Relaxed structures from a DFT study of Sc in place of Al paired with Sc in place of Al at the 180° domain wall on (21-30) in wurtzite AlN

They can include metastable forms and reference structures, such as a clean host or a free molecule. Learned potentials proposed many of the starting structures, and made any amorphous part.

The defect with the wall at one place (Al160N162Sc2), relaxed in r2SCAN+rVV10:
324
Lattice="14.9181 0 0 0 8.2116 0 -0.0002 2.931 27.5021" pbc="T T T"
N 2.647 0.241 0.377
N 7.618 0.24 0.377
N 12.589 0.241 0.375
Al 4.561 0.252 0.383
Al 9.532 0.252 0.382
Al 14.503 0.252 0.381
N 0.158 1.982 0.713
Al 2.073 1.97 0.718
N 5.132 1.983 0.715
Al 7.046 1.97 0.718
N 10.102 1.983 0.715
Al 12.016 1.97 0.716
N 2.642 5.527 1.397
Al 4.562 5.529 1.406
N 7.614 5.526 1.397
Al 9.533 5.529 1.405
N 12.585 5.527 1.395
Al 14.505 5.529 1.402
N 0.172 7.277 1.703
Al 2.058 7.272 1.699
N 5.146 7.278 1.71
Al 7.031 7.272 1.702
N 10.115 7.278 1.71
Al 12.001 7.271 1.699
N 2.655 2.59 2.386
Al 4.545 2.588 2.383
N 7.628 2.59 2.388
Al 9.517 2.587 2.382
N 12.599 2.589 2.385
Al 14.489 2.587 2.378
N 0.169 4.339 2.719
Al 2.06 4.345 2.717
N 5.142 4.34 2.726
Al 7.033 4.345 2.72
N 10.113 4.34 2.726
Al 12.004 4.345 2.717
N 2.651 7.867 3.394
Al 4.547 7.868 3.402
N 7.622 7.866 3.398
Al 9.518 7.868 3.402
N 12.594 7.866 3.394
Al 14.49 7.868 3.392
N 0.163 1.412 3.73
Al 2.061 1.411 3.736
N 5.137 1.414 3.738
Al 7.034 1.412 3.74
N 10.108 1.413 3.738
Al 12.005 1.411 3.737
N 2.651 4.93 4.412
Al 4.547 4.93 4.417
N 7.623 4.929 4.416
Al 9.518 4.929 4.418
N 12.595 4.929 4.412
Al 14.491 4.929 4.408
N 0.164 6.688 4.729
Al 2.063 6.69 4.742
N 5.138 6.689 4.748
Al 7.035 6.69 4.749
N 10.107 6.689 4.749
Al 12.004 6.689 4.743
N 2.65 1.999 5.426
Al 4.547 1.998 5.429
N 7.623 1.999 5.43
Al 9.519 1.998 5.429
N 12.594 1.998 5.427
Al 14.492 1.997 5.42
N 0.164 3.754 5.753
Al 2.061 3.757 5.762
N 5.136 3.757 5.768
Al 7.033 3.758 5.768
N 10.109 3.757 5.769
Al 12.006 3.757 5.764
N 2.653 7.278 6.432
Al 4.548 7.277 6.44
N 7.622 7.277 6.443
Al 9.518 7.277 6.441
N 12.591 7.276 6.435
Al 14.488 7.277 6.412
N 0.162 0.816 6.765
Al 2.061 0.822 6.774
N 5.137 0.824 6.78
Al 7.033 0.825 6.782
N 10.107 0.824 6.782
Al 12.003 0.823 6.777
Al 14.493 4.34 7.441
N 2.649 4.344 7.455
Al 4.546 4.344 7.458
N 7.622 4.344 7.46
Al 9.518 4.343 7.46
N 12.593 4.343 7.456
N 0.164 6.105 7.744
Al 2.062 6.106 7.781
N 5.138 6.103 7.792
Al 7.033 6.103 7.795
N 10.104 6.104 7.795
Al 12.001 6.102 7.788
N 2.65 1.409 8.465
Al 4.546 1.412 8.471
N 7.622 1.412 8.474
Al 9.518 1.41 8.474
N 12.59 1.407 8.471
Al 14.489 1.398 8.454
N 0.163 3.145 8.774
Al 2.061 3.166 8.803
N 5.137 3.17 8.809
Al 7.032 3.17 8.811
N 10.104 3.169 8.814
Al 12.001 3.168 8.807
Al 14.49 6.691 9.423
N 2.666 6.701 9.467
Al 4.556 6.696 9.482
N 7.611 6.691 9.49
Al 9.506 6.692 9.486
N 12.589 6.689 9.482
N 0.16 8.443 9.818
N 10.101 8.448 9.832
Al 12 8.447 9.827
Al 2.065 8.45 9.822
N 5.139 8.454 9.825
Al 7.031 8.453 9.827
N 2.666 3.747 10.495
Al 14.491 3.741 10.452
Al 4.555 3.753 10.504
N 7.611 3.757 10.507
Al 9.506 3.755 10.504
N 12.588 3.758 10.5
N 0.217 5.472 10.661
Al 2.088 5.509 10.797
N 5.125 5.521 10.848
Al 7.027 5.519 10.848
N 10.079 5.516 10.836
Al 11.97 5.514 10.829
N 2.662 9.047 11.507
Al 4.553 9.041 11.517
N 7.613 9.037 11.522
Al 9.507 9.039 11.523
N 12.588 9.037 11.522
Al 14.491 9.072 11.504
N 0.162 2.604 11.828
Al 2.065 2.59 11.855
N 5.141 2.586 11.862
Al 7.029 2.584 11.862
N 10.096 2.587 11.864
Al 11.996 2.587 11.86
N 2.609 6.117 12.53
Al 4.531 6.11 12.54
N 7.609 6.104 12.543
Al 9.514 6.105 12.543
N 12.471 6.103 12.54
Sc 14.547 6.119 12.495
Al 2.086 7.912 12.889
N 5.126 7.867 12.879
Al 7.024 7.864 12.876
N 10.077 7.878 12.887
Al 11.969 7.878 12.882
N 0.21 8.032 12.915
Al 14.49 3.129 13.543
N 2.675 3.147 13.554
Al 4.56 3.162 13.557
N 7.602 3.168 13.56
Al 9.495 3.166 13.558
N 12.584 3.164 13.559
N 0.251 4.805 13.88
Al 2.106 4.901 13.898
N 5.109 4.937 13.905
Al 7.019 4.931 13.898
N 10.059 4.92 13.903
Al 11.945 4.915 13.894
N 2.683 8.469 14.585
Al 4.562 8.455 14.585
N 7.604 8.452 14.574
Al 9.491 8.455 14.585
N 12.586 8.454 14.578
Al 14.487 8.514 14.603
N 0.168 2.03 14.946
Al 2.063 2.005 14.931
N 5.148 1.998 14.92
Al 7.026 1.996 14.923
N 10.095 1.998 14.921
Al 11.988 1.998 14.927
N 2.622 5.52 15.623
Al 4.529 5.525 15.616
N 7.613 5.513 15.597
Al 9.504 5.52 15.611
N 12.472 5.508 15.6
Sc 14.534 5.508 15.668
Al 2.105 7.309 15.926
N 5.117 7.269 15.92
Al 7.042 7.263 15.907
N 10.056 7.281 15.918
Al 11.969 7.275 15.902
N 0.204 7.421 15.946
N 2.671 2.588 16.602
Al 4.578 2.607 16.596
N 7.598 2.593 16.599
Al 9.51 2.607 16.598
N 12.579 2.587 16.605
Al 14.503 2.573 16.637
N 5.122 4.348 16.943
Al 7.041 4.332 16.934
Al 11.969 4.31 16.943
Al 2.104 4.306 16.986
N 10.063 4.336 16.954
N 0.215 4.223 17.098
Al 0.292 7.9 17.737
N 2.206 7.871 17.722
Al 5.234 7.876 17.701
N 7.146 7.86 17.688
Al 10.181 7.875 17.701
N 12.096 7.853 17.688
Al 2.77 9.603 18.049
N 4.681 9.613 18.038
Al 7.707 9.593 18.036
N 9.622 9.61 18.034
Al 12.673 9.58 18.044
N 14.582 9.592 18.076
Al 5.229 4.94 18.728
N 7.148 4.934 18.714
Al 10.186 4.941 18.731
N 12.108 4.93 18.715
Al 0.298 4.925 18.796
N 2.218 4.949 18.753
Al 2.784 6.693 19.044
N 4.665 6.694 19.038
Al 7.725 6.682 19.022
N 9.61 6.69 19.034
Al 12.705 6.675 19.012
N 14.601 6.679 19.032
Al 0.272 10.217 19.721
N 2.167 10.22 19.715
Al 5.255 10.21 19.712
N 7.141 10.21 19.712
Al 10.211 10.212 19.705
N 12.101 10.211 19.713
Al 7.728 3.757 20.042
Al 12.7 3.756 20.044
N 14.591 3.748 20.093
Al 2.776 3.756 20.066
N 4.662 3.75 20.057
N 9.616 3.752 20.053
Al 0.272 7.281 20.734
N 2.17 7.282 20.733
Al 5.251 7.282 20.733
N 7.144 7.278 20.723
Al 10.218 7.279 20.723
N 12.116 7.274 20.714
Al 2.758 9.039 21.07
N 4.655 9.038 21.066
Al 7.733 9.034 21.064
N 9.628 9.036 21.062
Al 12.701 9.033 21.062
N 14.6 9.036 21.072
Al 5.249 4.343 21.748
N 7.143 4.343 21.74
Al 10.215 4.341 21.743
N 12.11 4.341 21.74
Al 0.273 4.34 21.768
N 2.17 4.343 21.753
Al 2.758 6.104 22.081
N 4.656 6.102 22.077
Al 7.731 6.103 22.073
N 9.629 6.102 22.073
Al 12.7 6.101 22.071
N 14.6 6.102 22.081
Al 0.269 9.622 22.763
N 2.168 9.625 22.761
Al 5.244 9.623 22.759
N 7.142 9.623 22.755
Al 10.215 9.621 22.755
N 12.113 9.621 22.755
Al 2.761 3.171 23.098
N 4.656 3.17 23.095
Al 7.732 3.17 23.088
N 9.627 3.169 23.092
Al 12.701 3.17 23.089
N 14.597 3.167 23.106
Al 0.27 6.69 23.771
N 2.168 6.688 23.772
Al 5.245 6.689 23.768
N 7.141 6.687 23.766
Al 10.217 6.689 23.765
N 12.113 6.686 23.765
Al 2.759 8.445 24.106
N 4.655 8.446 24.109
Al 7.732 8.444 24.102
N 9.628 8.445 24.107
Al 12.704 8.443 24.102
N 14.6 8.445 24.112
Al 0.272 3.754 24.795
N 2.163 3.761 24.787
Al 5.247 3.755 24.789
N 7.137 3.76 24.78
Al 10.217 3.755 24.787
N 12.107 3.76 24.78
Al 2.761 5.513 25.126
N 4.651 5.511 25.119
Al 7.733 5.513 25.122
N 9.623 5.511 25.116
Al 12.704 5.512 25.121
N 14.595 5.51 25.12
Al 0.275 9.04 25.806
N 2.161 9.035 25.798
Al 5.248 9.04 25.805
N 7.134 9.034 25.795
Al 10.219 9.04 25.803
N 12.105 9.033 25.794
Al 2.746 10.782 26.104
N 4.665 10.785 26.11
Al 7.717 10.782 26.101
N 9.636 10.785 26.109
Al 12.688 10.782 26.1
N 14.607 10.783 26.111
Al 0.259 6.131 26.788
N 2.174 6.119 26.792
Al 5.233 6.131 26.788
N 7.148 6.117 26.79
Al 10.204 6.13 26.786
N 12.118 6.117 26.789
Al 2.747 7.848 27.124
Al 7.718 7.848 27.124
Al 12.689 7.848 27.122
N 4.661 7.86 27.13
N 9.632 7.86 27.129
N 14.603 7.859 27.128
